Relaxed crystal structures

Cs4Fe5O10 (I-4), relaxed in r2SCAN+U:
{"group": "I-4", "cell": {"a": 7.27, "c": 13.46}, "sites": [["Fe", "8g", 0.087, 0.197, 0.0836], ["Fe", "2c", 0, 0.5, 0.25], ["O", "8g", 0.1698, 0.3701, 0.172], ["O", "8g", 0.2721, 0.0963, 0.0056], ["O", "4e", 0, 0, 0.1602], ["Cs", "8g", 0.3971, 0.7376, 0.1446]]}

RbFeO2 (I-4), relaxed in r2SCAN+U:
{"group": "I-4", "cell": {"a": 6.831, "c": 14.123}, "sites": [["Fe", "8g", 0.0873, 0.218, 0.0776], ["Fe", "2c", 0, 0.5, 0.25], ["O", "8g", 0.1914, 0.3879, 0.1703], ["O", "8g", 0.2911, 0.1332, -0.0019], ["O", "4e", 0, 0, 0.1472], ["Rb", "8g", 0.3596, 0.7684, 0.1693], ["Rb", "2b", 0, 0, 0.5]]}

Rb4Fe5O10 (I-4), relaxed in r2SCAN+U:
{"group": "I-4", "cell": {"a": 6.963, "c": 13.457}, "sites": [["Fe", "8g", 0.0914, 0.2058, 0.0823], ["Fe", "2c", 0, 0.5, 0.25], ["O", "8g", 0.1876, 0.376, 0.1737], ["O", "8g", 0.2849, 0.1049, 0.0034], ["O", "4e", 0, 0, 0.1584], ["Rb", "8g", 0.3956, 0.7336, 0.1462]]}

CsFeO2 (I-4), relaxed in r2SCAN+U:
{"group": "I-4", "cell": {"a": 7.279, "c": 14.351}, "sites": [["Fe", "8g", 0.0827, 0.2076, 0.077], ["Fe", "2c", 0, 0.5, 0.25], ["O", "8g", 0.1624, 0.3769, 0.1682], ["O", "8g", 0.2743, 0.1236, -0.0003], ["O", "4e", 0, 0, 0.1441], ["Cs", "8g", 0.3374, 0.7808, 0.1703], ["Cs", "2b", 0, 0, 0.5]]}

Cs4Fe5O10 (C2), relaxed in r2SCAN+U:
{"group": "I2", "cell": {"a": 7.205, "b": 13.433, "c": 7.358, "beta": 90.95}, "sites": [["Fe", "4c", 0.1997, 0.0836, 0.0869], ["Fe", "4c", 0.9128, 0.9159, 0.1932], ["Fe", "2b", 0.5, 0.2547, 0], ["O", "4c", 0.3689, 0.1749, 0.1657], ["O", "4c", 0.8269, 0.8311, 0.3712], ["O", "4c", 0.0982, 0.0082, 0.2684], ["O", "4c", 0.7251, 0.9966, 0.0932], ["O", "2a", 0, 0.1576, 0], ["O", "2a", 0, 0.8366, 0], ["Cs", "4c", 0.7355, 0.1441, 0.3955], ["Cs", "4c", 0.6014, 0.8551, 0.7387]]}

Rb2Fe2O5 (I213), relaxed in r2SCAN+U:
{"group": "I2_13", "cell": {"a": 8.686}, "sites": [["Fe", "8a", 0.0483, 0.0483, 0.0483], ["O", "8a", -0.0617, -0.0617, -0.0617], ["O", "12b", 0.0132, 0, 0.25], ["Rb", "8a", 0.2671, 0.2671, 0.2671]]}

KFeO3 (I4132), relaxed in r2SCAN+U:
{"group": "I4_132", "cell": {"a": 7.881}, "sites": [["Fe", "8a", 0.125, 0.125, 0.125], ["K", "8b", 0.875, 0.875, 0.875], ["O", "24g", 0.125, 0.89, 0.14]]}

Cs3Fe5O10 (P1), relaxed in r2SCAN+U:
{"group": "P1", "cell": {"a": 7.078, "b": 7.656, "c": 8.31, "alpha": 64.12, "beta": 65.85, "gamma": 89.03}, "sites": [["Fe", "1a", 0.001, 0.109, 0.168], ["Fe", "1a", 0.8481, 0.7256, 0.1822], ["Fe", "1a", 0.2875, 0.9947, 0.8432], ["Fe", "1a", 0.877, 0.1439, 0.8372], ["Fe", "1a", 0.7703, 0.271, 0.4831], ["O", "1a", 1.0075, 0.2115, 0.327], ["O", "1a", 0.6878, 0.4765, 0.3227], ["O", "1a", 0.5512, 0.0494, 0.6539], ["O", "1a", 0.8394, 0.3481, 0.6434], ["O", "1a", 0.2777, 0.0844, 0.0124], ["O", "1a", 0.735, 0.8963, 0.0113], ["O", "1a", 0.1362, 0.752, 1.0105], ["O", "1a", 0.8715, 0.2426, 1.0001], ["O", "1a", 0.8544, 0.8488, 0.3277], ["O", "1a", 0.1388, 0.1108, 0.6957], ["Cs", "1a", 0.2734, 0.5581, 0.3366], ["Cs", "1a", 0.4275, 0.0661, 0.3249], ["Cs", "1a", 0.754, 0.6751, 0.7602]]}

BiFeO3 (I213), relaxed in r2SCAN+U:
{"group": "I2_13", "cell": {"a": 8.439}, "sites": [["Fe", "8a", 0.1556, 0.1556, 0.1556], ["Bi", "8a", 0.96, 0.96, 0.96], ["O", "24c", 0.1315, 0.8933, 0.1242]]}
